Relaxed structures from a DFT study of H in place of O at the 180° domain wall on (100) in polar orthorhombic (Pca21) Hf0.5Zr0.5O2

They can include metastable forms and reference structures, such as a clean host or a free molecule. Learned potentials proposed many of the starting structures, and made any amorphous part.

The defect with the wall at one place (HHf32O127Zr32, charge +1), relaxed in r2SCAN+rVV10:
192
Lattice="5.0629 5.039 0 -5.0629 5.039 0 -0.0854 -0.0874 41.9046" pbc="T T T"
Hf -4.963 4.946 0.167
Hf 0.1 4.946 0.167
O -2.841 5.792 0.577
O 2.223 5.792 0.577
O -1.238 3.441 1.247
O -1.238 8.48 1.246
O 1.278 3.603 1.357
O 1.278 8.642 1.357
O -0.487 0.813 1.915
O -0.487 5.852 1.915
Zr -2.431 4.916 2.447
Zr 2.632 4.916 2.447
Hf 0.057 2.579 2.779
Hf 0.057 7.618 2.778
O -3.117 6.664 3.222
O 1.946 6.664 3.222
O -1.183 3.952 3.849
O 3.88 3.952 3.849
O -3.736 3.94 3.989
O 1.327 3.94 3.989
O -0.61 1.576 4.51
O -0.61 6.615 4.509
Zr -2.469 2.567 5.057
Zr -2.469 7.606 5.057
Hf 0.062 4.907 5.396
Hf 0.062 9.946 5.396
O -3.16 5.882 5.876
O 1.903 5.882 5.876
O -1.2 3.538 6.455
O -1.2 8.577 6.455
O 1.316 3.539 6.618
O 1.316 8.578 6.618
O -0.626 0.868 7.136
O -0.626 5.907 7.136
Zr -2.478 4.915 7.679
Zr 2.585 4.915 7.679
Hf 0.048 2.572 8.015
Hf 0.048 7.611 8.015
O -3.176 6.635 8.51
O 1.887 6.635 8.51
O -1.212 3.936 9.077
O 3.851 3.936 9.077
O -3.759 3.942 9.241
O 1.303 3.942 9.241
O -0.635 1.571 9.768
O -0.635 6.61 9.768
Zr -2.493 2.561 10.299
Zr 2.57 2.561 10.299
Hf 0.039 4.903 10.636
Hf 0.039 9.942 10.636
O -3.18 5.874 11.135
O 1.883 5.874 11.135
O -1.223 3.539 11.703
O -1.223 8.578 11.703
O 1.291 3.527 11.855
O 1.291 8.565 11.855
O -0.631 0.853 12.414
O -0.631 5.892 12.414
Zr -2.503 4.908 12.917
Zr 2.56 4.908 12.917
Hf 0.032 2.573 13.255
Hf 0.032 7.612 13.255
O -3.16 6.66 13.738
O 1.903 6.661 13.738
O -1.244 3.913 14.336
O 3.819 3.913 14.336
O -3.792 3.966 14.448
O 1.27 3.966 14.448
O -0.55 1.614 15.093
O -0.55 6.653 15.093
Zr -2.524 2.552 15.527
Zr 2.538 2.551 15.527
Hf 0.045 4.882 15.857
Hf 0.045 9.921 15.857
O -2.904 5.734 16.255
O 2.16 5.734 16.255
O 1.173 3.325 17.016
O -1.344 3.654 17.011
O 1.173 8.364 17.017
O -1.344 8.693 17.012
O 0.154 0.719 17.742
O 0.155 5.758 17.742
Zr -2.745 4.895 18.138
Zr 2.318 4.896 18.137
Hf -0.184 2.561 18.465
Hf -0.183 7.599 18.464
O -2.153 6.691 18.897
O 2.909 6.692 18.898
O -3.979 3.969 19.577
O 1.083 3.97 19.573
O -1.434 3.927 19.698
O 3.628 3.924 19.698
O 0.448 1.607 20.258
O 0.448 6.649 20.26
Zr 2.337 2.569 20.737
Zr 2.339 7.606 20.74
Hf -0.182 4.906 21.078
Hf 4.881 4.899 21.075
O -2.044 5.876 21.583
O 3.022 5.872 21.579
O 1.077 3.542 22.163
O 1.076 8.576 22.178
O -1.442 3.537 22.323
O -1.437 8.572 22.335
O 0.495 0.856 22.857
O 0.486 5.903 22.873
Zr -2.715 4.921 23.353
Zr 2.352 4.919 23.36
Hf -0.174 2.566 23.684
Hf -0.176 7.619 23.712
O -2.01 6.63 24.246
O 3.045 6.635 24.227
O -3.979 3.941 24.804
O 1.078 3.929 24.763
O -1.436 3.942 24.932
O 3.623 3.947 24.962
O 0.504 1.59 25.483
O 0.517 6.61 25.527
Zr 2.353 2.576 26.001
Zr 2.368 7.593 26.002
Hf -0.203 4.881 26.255
Hf 4.904 4.907 26.331
O -1.95 5.915 26.866
O 3.048 5.888 26.868
O 1.092 3.674 27.401
O 1.093 8.554 27.44
O -1.413 3.56 27.557
O -1.416 8.586 27.577
O 0.558 0.899 28.064
H 0.539 5.954 28.085
Zr -2.671 4.936 28.637
Zr 2.44 4.901 28.66
Hf -0.148 2.59 28.959
Hf -0.146 7.69 29.011
O 3.081 6.651 29.443
O -1.937 6.639 29.463
O -3.95 3.976 30.043
O 1.119 3.963 29.995
O -1.398 3.946 30.181
O 3.681 3.951 30.175
O 0.577 6.583 30.61
O 0.548 1.592 30.689
Zr -2.658 2.579 31.269
Zr 2.386 2.564 31.277
Hf -0.134 4.919 31.596
Hf 4.94 4.94 31.625
O -1.966 5.897 32.071
O 3.099 5.897 32.067
O 1.12 3.555 32.632
O 1.123 8.584 32.639
O -1.389 3.555 32.803
O -1.393 8.594 32.799
O 0.564 0.894 33.318
O 0.557 5.939 33.289
Zr -2.656 4.919 33.902
Zr 2.399 4.926 33.893
Hf -0.136 2.584 34.232
Hf -0.135 7.621 34.227
O -1.97 6.646 34.693
O 3.092 6.648 34.691
O -3.94 3.951 35.262
O 1.122 3.953 35.258
O -1.391 3.951 35.427
O 3.67 3.953 35.423
O 0.547 6.614 35.943
O 0.544 1.58 35.951
Zr -2.667 2.576 36.517
Zr 2.398 2.579 36.515
Hf -0.133 4.92 36.856
Hf 4.929 4.919 36.853
O -1.983 5.885 37.317
O 3.079 5.883 37.316
O 1.125 3.554 37.89
O 1.124 8.592 37.891
O -1.396 3.535 38.027
O -1.396 8.574 38.026
O 0.501 0.853 38.611
O 0.502 5.894 38.609
Zr -2.645 4.914 39.132
Zr 2.419 4.913 39.132
Hf -0.167 2.582 39.465
Hf -0.167 7.622 39.466
O -2.124 6.72 39.905
O 2.939 6.719 39.904
O -3.864 3.862 40.526
O 1.198 3.862 40.525
O -1.32 4.076 40.627
O 3.743 4.076 40.627
O 0.166 1.667 41.264
O 0.167 6.705 41.263
Zr -2.655 2.53 41.746
Zr 2.407 2.53 41.746

The defect with the wall at one place (HHf32O127Zr32, charge +1), relaxed in r2SCAN+rVV10:
192
Lattice="5.0629 5.039 0 -5.0629 5.039 0 -0.0854 -0.0874 41.9046" pbc="T T T"
Hf -4.941 4.932 0.145
Hf 0.121 4.931 0.145
O -2.804 5.781 0.59
O 2.259 5.781 0.59
O -1.216 3.421 1.256
O -1.217 8.46 1.258
O 1.301 3.59 1.366
O 1.301 8.629 1.366
O -0.453 0.792 1.93
O -0.452 5.831 1.93
Zr -2.399 4.901 2.423
Zr 2.663 4.901 2.423
Hf 0.086 2.565 2.757
Hf 0.085 7.604 2.756
O -3.083 6.649 3.24
O 1.979 6.649 3.24
O -1.151 3.936 3.855
O 3.912 3.935 3.858
O -3.702 3.929 3.999
O 1.36 3.932 3.999
O -0.574 1.563 4.527
O -0.574 6.605 4.529
Zr -2.432 2.553 5.032
Zr -2.434 7.591 5.034
Hf 0.097 4.893 5.377
Hf 0.097 9.926 5.374
O -3.127 5.871 5.897
O 1.939 5.875 5.9
O -1.163 3.532 6.454
O -1.162 8.566 6.469
O 1.357 3.525 6.623
O 1.352 8.56 6.635
O -0.59 0.85 7.15
O -0.581 5.897 7.167
Zr -2.439 4.908 7.66
Zr 2.628 4.91 7.652
Hf 0.088 2.553 7.982
Hf 0.09 7.607 8.011
O -3.135 6.622 8.532
O 1.92 6.617 8.55
O -1.163 3.917 9.06
O 3.894 3.929 9.101
O 1.351 3.932 9.231
O -3.708 3.936 9.262
O -0.591 1.577 9.781
O -0.604 6.598 9.825
Zr -2.439 2.566 10.302
Zr -2.454 7.583 10.302
Hf 0.118 4.87 10.555
Hf 0.074 9.936 10.63
O -3.133 5.879 11.169
O 1.866 5.905 11.167
O -1.177 3.664 11.7
O -1.178 8.544 11.739
O 1.327 3.551 11.858
O 1.331 8.576 11.878
O -0.643 0.89 12.364
H -0.622 5.944 12.384
Zr 2.586 4.927 12.938
Zr -2.525 4.892 12.96
Hf 0.062 2.58 13.259
Hf 0.06 7.682 13.312
O -3.167 6.642 13.743
O 1.852 6.63 13.764
O -1.205 3.955 14.294
O 3.864 3.968 14.343
O -3.766 3.943 14.477
O 1.312 3.937 14.482
O -0.663 6.575 14.909
O -0.634 1.585 14.989
Zr -2.471 2.556 15.578
Zr 2.573 2.572 15.57
Hf 0.049 4.912 15.896
Hf 0.037 9.972 15.924
O -3.186 5.891 16.368
O 1.879 5.891 16.372
O -1.205 3.548 16.932
O -1.208 8.577 16.938
O 1.304 3.55 17.107
O 1.308 8.59 17.103
O -0.654 0.888 17.615
O -0.646 5.933 17.586
Zr -2.483 4.921 18.194
Zr 2.571 4.914 18.204
Hf 0.047 2.577 18.532
Hf 0.047 7.614 18.527
O -3.183 6.639 18.994
O 1.878 6.636 18.996
O -1.208 3.947 19.558
O 3.854 3.946 19.562
O -3.756 3.942 19.731
O 1.305 3.94 19.735
O -0.641 1.571 20.242
O -0.643 6.604 20.233
Zr -2.487 2.571 20.82
Zr 2.578 2.568 20.822
Hf -5.016 4.915 21.152
Hf 0.046 4.916 21.154
O -3.179 5.886 21.621
O 1.883 5.888 21.621
O -1.21 3.545 22.187
O -1.209 8.583 22.187
O 1.305 3.545 22.357
O 1.305 8.584 22.356
O -0.634 0.877 22.875
O -0.636 5.918 22.874
Zr -2.487 4.918 23.441
Zr 2.577 4.918 23.441
Hf 0.05 2.575 23.775
Hf 0.05 7.615 23.776
O -3.169 6.646 24.244
O 1.894 6.646 24.244
O -1.209 3.943 24.815
O 3.853 3.943 24.816
O -3.758 3.949 24.973
O 1.305 3.949 24.973
O -0.616 1.583 25.523
O -0.616 6.622 25.522
Zr -2.484 2.573 26.06
Zr 2.579 2.573 26.06
Hf -5.008 4.911 26.396
Hf 0.055 4.911 26.395
O -3.136 5.856 26.849
O 1.927 5.856 26.849
O -1.218 3.563 27.447
O -1.218 8.602 27.447
O 1.296 3.517 27.566
O 1.296 8.556 27.566
O -0.522 0.828 28.204
O -0.522 5.867 28.203
Zr -2.495 4.924 28.67
Zr 2.568 4.925 28.67
Hf 0.082 2.594 28.997
Hf 0.082 7.633 28.997
O -2.874 6.782 29.366
O 2.189 6.782 29.366
O -1.31 3.819 30.121
O 3.753 3.819 30.121
O -3.856 4.148 30.135
O 1.207 4.148 30.135
O 0.186 1.712 30.856
O 0.186 6.752 30.856
Zr -2.701 2.574 31.279
Zr 2.362 2.574 31.279
Hf -0.145 4.91 31.604
Hf 4.918 4.91 31.604
O -2.116 5.813 32.003
O 2.947 5.813 32.003
O 1.125 3.497 32.693
O 1.125 8.536 32.693
O -1.393 3.545 32.806
O -1.393 8.584 32.807
O 0.489 0.82 33.37
O 0.489 5.859 33.37
Zr -2.681 4.897 33.878
Zr 2.382 4.897 33.878
Hf -0.141 2.563 34.215
Hf -0.141 7.602 34.214
O -2.004 6.638 34.68
O 3.059 6.638 34.68
O -3.941 3.93 35.289
O 1.122 3.93 35.289
O -1.394 3.933 35.432
O 3.669 3.933 35.432
O 0.529 1.57 35.977
O 0.529 6.609 35.977
Zr -2.667 2.554 36.492
Zr 2.396 2.554 36.492
Hf -0.127 4.891 36.835
Hf -0.127 9.93 36.835
O -1.982 5.859 37.324
O 3.08 5.86 37.324
O 1.135 3.531 37.908
O 1.135 8.57 37.908
O -1.387 3.507 38.033
O -1.387 8.546 38.033
O 0.511 0.826 38.627
O 0.511 5.865 38.627
Zr -2.632 4.894 39.105
Zr 2.431 4.894 39.106
Hf -0.147 2.563 39.445
Hf -0.147 7.602 39.445
O -2.101 6.695 39.917
O 2.962 6.695 39.917
O -3.848 3.848 40.537
O 1.215 3.849 40.536
O -1.305 4.053 40.636
O 3.757 4.053 40.637
O 0.201 1.654 41.273
O 0.2 6.693 41.273
Zr -2.633 2.519 41.72
Zr 2.43 2.519 41.72

The defect with the wall at one place (HHf32O127Zr32, charge +1), relaxed in r2SCAN+rVV10:
192
Lattice="5.0629 5.039 0 -5.0629 5.039 0 -0.0854 -0.0874 41.9046" pbc="T T T"
Hf -4.967 4.944 0.162
Hf 0.096 4.944 0.162
O -2.838 5.791 0.584
O 2.225 5.79 0.583
O -1.242 3.436 1.253
O -1.242 8.475 1.253
O 1.274 3.602 1.363
O 1.274 8.64 1.363
O -0.487 0.808 1.923
O -0.487 5.847 1.922
Zr -2.432 4.913 2.441
Zr 2.631 4.913 2.441
Hf 0.055 2.577 2.773
Hf 0.055 7.616 2.773
O -3.118 6.662 3.23
O 1.945 6.662 3.229
O -1.185 3.949 3.854
O 3.878 3.949 3.854
O -3.737 3.939 3.994
O 1.326 3.939 3.994
O -0.61 1.574 4.517
O -0.61 6.613 4.517
Zr -2.47 2.564 5.05
Zr -2.47 7.603 5.05
Hf 0.06 4.904 5.391
Hf 0.06 9.942 5.391
O -3.162 5.88 5.885
O 1.901 5.88 5.884
O -1.201 3.537 6.46
O -1.201 8.575 6.46
O 1.315 3.535 6.623
O 1.315 8.574 6.623
O -0.626 0.865 7.144
O -0.626 5.904 7.144
Zr -2.479 4.914 7.672
Zr 2.584 4.914 7.672
Hf 0.047 2.571 8.009
Hf 0.047 7.61 8.009
O -3.177 6.632 8.518
O 1.886 6.632 8.518
O -1.213 3.933 9.082
O 3.85 3.934 9.083
O -3.76 3.942 9.245
O 1.303 3.943 9.245
O -0.635 1.57 9.777
O -0.635 6.609 9.776
Zr -2.493 2.559 10.292
Zr 2.57 2.558 10.292
Hf 0.038 4.9 10.63
Hf 0.039 9.94 10.631
O -3.18 5.873 11.143
O 1.882 5.873 11.143
O -1.224 3.539 11.709
O -1.224 8.578 11.709
O 1.291 3.523 11.858
O 1.291 8.563 11.859
O -0.631 0.851 12.423
O -0.631 5.89 12.422
Zr -2.502 4.908 12.911
Zr 2.559 4.908 12.91
Hf 0.033 7.611 13.249
Hf 0.031 2.574 13.25
O -3.161 6.659 13.745
O 1.904 6.661 13.745
O -1.244 3.912 14.342
O 3.819 3.912 14.342
O 1.27 3.969 14.448
O -3.792 3.966 14.453
O -0.551 1.613 15.103
O -0.549 6.653 15.099
Zr -2.524 2.551 15.523
Zr 2.539 2.552 15.518
Hf 0.041 9.915 15.85
Hf 0.045 4.883 15.855
O -2.904 5.736 16.261
O 2.162 5.731 16.259
O 1.174 3.321 17.01
O -1.344 3.659 17.013
O 1.174 8.362 17.027
O -1.34 8.684 17.022
O 0.158 0.706 17.75
O 0.159 5.762 17.756
Zr -2.753 4.899 18.13
Zr 2.322 4.894 18.133
Hf -0.181 2.551 18.446
Hf -0.182 7.603 18.474
O -2.149 6.685 18.922
O 2.907 6.689 18.904
O -3.976 3.97 19.596
O 1.081 3.957 19.551
O -1.435 3.921 19.678
O 3.626 3.924 19.709
O 0.44 1.626 20.265
O 0.46 6.641 20.306
Zr 2.333 2.582 20.753
Zr 2.347 7.598 20.753
Hf -0.216 4.877 21.007
Hf 4.889 4.906 21.084
O -1.997 5.897 21.584
O 3.009 5.873 21.592
O 1.078 3.667 22.164
O 1.083 8.547 22.203
O -1.425 3.562 22.307
O -1.428 8.585 22.326
O 0.531 0.888 22.824
H 0.507 5.946 22.84
Zr -2.688 4.934 23.385
Zr 2.426 4.898 23.408
Hf -0.16 2.59 23.711
Hf -0.157 7.692 23.762
O -1.955 6.64 24.203
O 3.061 6.653 24.184
O 1.109 3.966 24.749
O -3.96 3.978 24.798
O -1.409 3.944 24.932
O 3.669 3.95 24.926
O 0.533 1.596 25.441
O 0.561 6.585 25.362
Zr -2.67 2.579 26.019
Zr 2.375 2.564 26.027
Hf -0.144 4.918 26.346
Hf 4.929 4.94 26.375
O -1.977 5.897 26.819
O 3.089 5.897 26.816
O 1.111 3.554 27.383
O 1.113 8.583 27.39
O -1.399 3.558 27.557
O -1.404 8.597 27.552
O 0.549 5.938 28.037
O 0.557 0.893 28.065
Zr 2.388 4.926 28.644
Zr -2.667 4.919 28.654
Hf -0.143 2.583 28.982
Hf -0.143 7.62 28.977
O -1.974 6.642 29.445
O 3.088 6.644 29.443
O -3.949 3.952 30.012
O 1.113 3.953 30.008
O -1.401 3.944 30.187
O 3.661 3.946 30.182
O 0.546 1.576 30.691
O 0.549 6.609 30.682
Zr -2.673 2.573 31.272
Zr 2.391 2.575 31.27
Hf -0.141 4.921 31.604
Hf 4.922 4.92 31.602
O -1.975 5.894 32.073
O 3.086 5.892 32.073
O 1.115 3.55 32.637
O 1.115 8.587 32.637
O -1.4 3.551 32.81
O -1.4 8.589 32.809
O 0.545 0.883 33.321
O 0.546 5.924 33.319
Zr -2.671 4.921 33.893
Zr 2.393 4.921 33.893
Hf -0.142 2.577 34.225
Hf -0.142 7.617 34.226
O -1.979 6.644 34.7
O 3.083 6.644 34.7
O -3.947 3.946 35.266
O 1.116 3.946 35.265
O -1.399 3.95 35.431
O 3.664 3.95 35.431
O 0.538 1.576 35.959
O 0.538 6.615 35.958
Zr -2.672 2.574 36.511
Zr 2.391 2.573 36.511
Hf -0.139 4.914 36.85
Hf 4.924 4.914 36.85
O -1.988 5.881 37.325
O 3.075 5.881 37.325
O 1.119 3.551 37.897
O 1.12 8.589 37.897
O -1.401 3.53 38.032
O -1.401 8.569 38.032
O 0.498 0.849 38.618
O 0.498 5.888 38.618
Zr -2.649 4.911 39.126
Zr 2.414 4.911 39.126
Hf -0.17 2.579 39.461
Hf -0.169 7.618 39.461
O -2.125 6.715 39.913
O 2.938 6.715 39.912
O -3.869 3.861 40.531
O 1.194 3.86 40.531
O -1.325 4.071 40.633
O 3.738 4.071 40.633
O 0.169 1.666 41.269
O 0.169 6.705 41.269
Zr -2.659 2.529 41.74
Zr 2.404 2.529 41.74

The defect with the wall at one place (HHf32O127Zr32, charge +1), relaxed in r2SCAN+rVV10:
192
Lattice="5.0629 5.039 0 -5.0629 5.039 0 -0.0854 -0.0874 41.9046" pbc="T T T"
Hf -4.965 4.944 0.162
Hf 0.098 4.944 0.162
O -2.838 5.791 0.584
O 2.225 5.791 0.584
O -1.24 3.438 1.252
O -1.24 8.477 1.252
O 1.276 3.602 1.363
O 1.277 8.641 1.363
O -0.485 0.809 1.922
O -0.485 5.848 1.922
Zr -2.429 4.914 2.441
Zr 2.634 4.914 2.441
Hf 0.058 2.578 2.773
Hf 0.058 7.617 2.773
O -3.115 6.662 3.231
O 1.948 6.663 3.23
O -1.181 3.95 3.854
O 3.882 3.95 3.854
O -3.733 3.94 3.995
O 1.33 3.94 3.995
O -0.607 1.576 4.517
O -0.607 6.615 4.517
Zr -2.465 2.566 5.051
Zr -2.465 7.605 5.051
Hf 0.065 4.906 5.391
Hf 0.065 9.945 5.391
O -3.158 5.884 5.886
O 1.905 5.884 5.886
O -1.195 3.539 6.46
O -1.195 8.578 6.46
O 1.321 3.539 6.625
O 1.321 8.578 6.626
O -0.622 0.869 7.143
O -0.622 5.908 7.144
Zr -2.472 4.917 7.675
Zr 2.591 4.917 7.675
Hf 0.054 2.574 8.01
Hf 0.054 7.613 8.011
O -3.173 6.634 8.522
O 1.89 6.634 8.522
O -1.205 3.937 9.082
O 3.858 3.937 9.082
O -3.751 3.944 9.252
O 1.312 3.944 9.251
O -0.634 1.571 9.772
O -0.634 6.61 9.772
Zr -2.484 2.563 10.296
Zr -2.484 7.601 10.296
Hf 0.044 4.905 10.632
Hf 0.044 9.945 10.633
O -3.182 5.884 11.151
O 1.88 5.884 11.151
O -1.215 3.545 11.709
O -1.215 8.583 11.709
O 1.3 3.532 11.873
O 1.301 8.572 11.875
O -0.639 0.868 12.406
O -0.638 5.906 12.406
Zr -2.494 4.917 12.916
Zr 2.567 4.917 12.915
Hf 0.036 2.576 13.256
Hf 0.038 7.613 13.255
O -3.183 6.641 13.774
O 1.881 6.641 13.775
O -1.225 3.935 14.338
O 3.838 3.934 14.337
O -3.772 3.951 14.49
O 1.289 3.956 14.486
O -0.633 1.583 15.055
O -0.63 6.623 15.055
Zr -2.502 2.566 15.536
Zr 2.56 2.568 15.534
Hf 0.031 4.901 15.877
Hf 0.03 9.934 15.873
O -3.161 5.855 16.374
O 1.9 5.854 16.381
O -1.245 3.567 16.969
O -1.24 8.593 16.975
O 1.272 3.503 17.07
O 1.27 8.547 17.087
O -0.544 0.806 17.73
O -0.556 5.867 17.749
Zr -2.536 4.936 18.146
Zr 2.546 4.918 18.142
Hf 0.04 2.584 18.465
Hf 0.063 7.629 18.496
O -2.935 6.777 18.904
O 2.18 6.783 18.888
O -1.344 3.835 19.629
O 1.17 4.147 19.618
O 3.719 3.792 19.653
O -3.887 4.154 19.665
O 0.112 1.74 20.381
O 0.219 6.742 20.423
Zr 2.295 2.596 20.777
Zr 2.33 7.605 20.778
Hf -0.207 4.886 21.022
Hf 4.883 4.915 21.092
O 2.882 5.815 21.545
O -2.117 5.851 21.513
O 1.075 3.624 22.197
O 1.093 8.517 22.233
O -1.421 3.585 22.312
O -1.423 8.597 22.319
O 0.482 0.851 22.848
H 0.444 5.903 22.863
Zr -2.705 4.923 23.383
Zr 2.412 4.887 23.412
Hf -0.173 2.584 23.714
Hf -0.167 7.686 23.76
O -1.981 6.645 24.177
O 3.033 6.656 24.161
O -3.968 3.975 24.807
O 1.099 3.964 24.759
O -1.418 3.935 24.933
O 3.661 3.942 24.925
O 0.518 1.594 25.445
O 0.543 6.582 25.363
Zr -2.683 2.574 26.017
Zr 2.365 2.558 26.024
Hf -0.153 4.91 26.347
Hf 4.922 4.932 26.375
O -1.99 5.89 26.81
O 3.076 5.889 26.807
O 1.104 3.545 27.385
O 1.105 8.574 27.392
O -1.408 3.552 27.556
O -1.411 8.59 27.55
O 0.539 5.93 28.037
O 0.547 0.885 28.066
Zr 2.381 4.92 28.642
Zr -2.675 4.914 28.652
Hf -0.149 2.577 28.981
Hf -0.149 7.614 28.976
O -1.981 6.636 29.442
O 3.081 6.639 29.44
O -3.955 3.947 30.012
O 1.107 3.948 30.007
O -1.407 3.939 30.185
O 3.655 3.941 30.18
O 0.541 1.571 30.689
O 0.543 6.605 30.681
Zr -2.678 2.568 31.271
Zr 2.386 2.57 31.269
Hf -0.145 4.916 31.602
Hf 4.917 4.916 31.6
O -1.98 5.89 32.071
O 3.082 5.888 32.071
O 1.111 3.545 32.636
O 1.11 8.583 32.636
O -1.404 3.546 32.809
O -1.404 8.585 32.808
O 0.541 0.879 33.319
O 0.542 5.92 33.318
Zr -2.674 4.918 33.892
Zr 2.39 4.918 33.892
Hf -0.146 2.574 34.224
Hf -0.145 7.614 34.224
O -1.983 6.641 34.698
O 3.08 6.641 34.698
O -3.95 3.942 35.265
O 1.113 3.942 35.264
O -1.402 3.947 35.43
O 3.661 3.947 35.43
O 0.535 1.573 35.957
O 0.536 6.612 35.957
Zr -2.674 2.571 36.51
Zr 2.389 2.571 36.51
Hf -0.141 4.911 36.849
Hf 4.922 4.911 36.849
O -1.99 5.878 37.323
O 3.073 5.878 37.323
O 1.118 3.549 37.896
O 1.118 8.588 37.896
O -1.403 3.527 38.031
O -1.402 8.566 38.031
O 0.497 0.847 38.617
O 0.497 5.886 38.617
Zr -2.649 4.91 39.125
Zr 2.413 4.91 39.125
Hf -0.169 2.578 39.461
Hf -0.169 7.617 39.461
O -2.126 6.714 39.911
O 2.937 6.714 39.911
O -3.868 3.859 40.531
O 1.195 3.859 40.531
O -1.324 4.071 40.632
O 3.739 4.071 40.632
O 0.167 1.665 41.269
O 0.167 6.704 41.269
Zr -2.657 2.529 41.74
Zr 2.406 2.529 41.74

The defect with the wall at one place (HHf32O127Zr32, charge +1), relaxed in r2SCAN+rVV10:
192
Lattice="5.0629 5.039 0 -5.0629 5.039 0 -0.0854 -0.0874 41.9046" pbc="T T T"
Hf -4.962 4.943 0.162
Hf 0.101 4.944 0.162
O -2.835 5.79 0.583
O 2.228 5.79 0.583
O -1.236 3.436 1.251
O -1.236 8.475 1.251
O 1.279 3.6 1.362
O 1.28 8.639 1.362
O -0.482 0.808 1.921
O -0.482 5.847 1.921
Zr -2.426 4.912 2.441
Zr 2.637 4.912 2.441
Hf 0.061 2.576 2.773
Hf 0.061 7.615 2.773
O -3.112 6.66 3.229
O 1.951 6.66 3.229
O -1.178 3.947 3.853
O 3.885 3.947 3.853
O -3.729 3.936 3.995
O 1.334 3.936 3.995
O -0.604 1.572 4.516
O -0.604 6.611 4.516
Zr -2.461 2.562 5.051
Zr -2.461 7.601 5.051
Hf 0.069 4.902 5.391
Hf 0.069 9.941 5.391
O -3.154 5.88 5.886
O 1.909 5.88 5.886
O -1.191 3.535 6.458
O -1.191 8.574 6.458
O 1.325 3.535 6.626
O 1.325 8.574 6.626
O -0.62 0.865 7.142
O -0.62 5.904 7.142
Zr -2.468 4.912 7.675
Zr 2.595 4.912 7.675
Hf 0.057 2.568 8.01
Hf 0.057 7.607 8.01
O -3.171 6.626 8.522
O 1.892 6.626 8.522
O -1.201 3.93 9.081
O 3.862 3.93 9.081
O -3.747 3.936 9.254
O 1.316 3.936 9.254
O -0.632 1.563 9.769
O -0.632 6.602 9.769
Zr -2.48 2.555 10.297
Zr -2.48 7.593 10.297
Hf 0.048 4.899 10.632
Hf 0.048 9.939 10.632
O -3.182 5.879 11.153
O 1.881 5.879 11.153
O -1.21 3.537 11.707
O -1.21 8.576 11.707
O 1.306 3.528 11.88
O 1.306 8.567 11.88
O -0.642 0.863 12.399
O -0.642 5.901 12.399
Zr -2.49 4.909 12.919
Zr 2.573 4.909 12.919
Hf 0.038 2.565 13.255
Hf 0.038 7.604 13.255
O -3.191 6.624 13.781
O 1.872 6.623 13.782
O -1.221 3.924 14.335
O 3.842 3.923 14.334
O -3.768 3.937 14.504
O 1.295 3.938 14.504
O -0.647 1.561 15.034
O -0.647 6.6 15.034
Zr -2.501 2.551 15.54
Zr 2.562 2.551 15.54
Hf 0.03 4.894 15.88
Hf 0.03 9.93 15.877
O -3.192 5.868 16.405
O 1.869 5.871 16.41
O -1.231 3.535 16.963
O -1.23 8.573 16.961
O 1.283 3.514 17.119
O 1.284 8.552 17.122
O -0.642 0.846 17.681
O -0.643 5.888 17.687
Zr -2.51 4.905 18.16
Zr 2.557 4.901 18.159
Hf 0.022 2.565 18.497
Hf 0.028 7.607 18.506
O -3.19 6.643 19.017
O 1.882 6.633 19.036
O -1.238 3.91 19.592
O 3.821 3.904 19.589
O -3.78 3.948 19.71
O 1.273 3.953 19.707
O -0.614 1.601 20.372
O -0.576 6.645 20.384
Zr 2.536 2.548 20.787
Zr -2.539 2.552 20.795
Hf -4.994 4.892 21.098
Hf 0.044 4.864 21.073
O -2.962 5.748 21.515
O 1.995 5.777 21.607
O -1.338 8.719 22.236
O 1.165 3.379 22.282
O -1.339 3.728 22.264
O 1.169 8.356 22.291
H -0.043 5.825 22.914
O 0.112 0.71 22.996
Zr -2.751 4.921 23.414
Zr 2.429 4.877 23.423
Hf -0.177 2.574 23.729
Hf -0.176 7.683 23.762
O -2.091 6.707 24.107
O 2.929 6.713 24.118
O -3.962 3.994 24.835
O 1.118 4.012 24.784
O -1.41 3.935 24.926
O 3.676 3.921 24.938
O 0.494 6.603 25.363
O 0.494 1.629 25.47
Zr -2.69 2.583 26.014
Zr 2.358 2.576 26.028
Hf -0.154 4.912 26.347
Hf 4.918 4.939 26.378
O -2.006 5.891 26.786
O 3.058 5.887 26.787
O 1.102 3.547 27.398
O 1.1 8.576 27.397
O -1.411 3.558 27.551
O -1.414 8.603 27.556
O 0.531 5.936 28.036
O 0.537 0.886 28.072
Zr -2.678 4.92 28.648
Zr 2.376 4.928 28.644
Hf -0.151 2.585 28.982
Hf -0.151 7.622 28.977
O -1.987 6.644 29.435
O 3.076 6.648 29.434
O -3.955 3.955 30.013
O 1.106 3.957 30.011
O -1.408 3.946 30.182
O 3.654 3.946 30.182
O 0.536 1.58 30.691
O 0.54 6.612 30.681
Zr -2.679 2.575 31.27
Zr 2.385 2.576 31.269
Hf -0.146 4.922 31.603
Hf 4.916 4.922 31.6
O -1.982 5.895 32.069
O 3.08 5.894 32.068
O 1.111 3.55 32.637
O 1.111 8.588 32.636
O -1.404 3.552 32.808
O -1.404 8.591 32.808
O 0.541 0.884 33.319
O 0.542 5.925 33.317
Zr -2.674 4.922 33.891
Zr 2.39 4.922 33.892
Hf -0.145 2.579 34.224
Hf -0.145 7.618 34.224
O -1.982 6.645 34.697
O 3.081 6.645 34.697
O -3.948 3.946 35.264
O 1.115 3.946 35.264
O -1.401 3.95 35.429
O 3.662 3.95 35.429
O 0.536 1.577 35.956
O 0.537 6.616 35.955
Zr -2.672 2.574 36.51
Zr 2.39 2.574 36.51
Hf -0.139 4.915 36.848
Hf 4.924 4.915 36.849
O -1.988 5.881 37.322
O 3.075 5.881 37.322
O 1.12 3.551 37.895
O 1.121 8.59 37.895
O -1.4 3.53 38.031
O -1.4 8.569 38.031
O 0.499 0.849 38.616
O 0.499 5.888 38.616
Zr -2.647 4.911 39.125
Zr 2.416 4.911 39.125
Hf -0.167 2.579 39.46
Hf -0.167 7.618 39.46
O -2.122 6.715 39.911
O 2.941 6.715 39.91
O -3.865 3.86 40.53
O 1.198 3.86 40.53
O -1.321 4.072 40.631
O 3.741 4.072 40.631
O 0.172 1.665 41.267
O 0.172 6.704 41.267
Zr -2.654 2.528 41.739
Zr 2.409 2.528 41.739
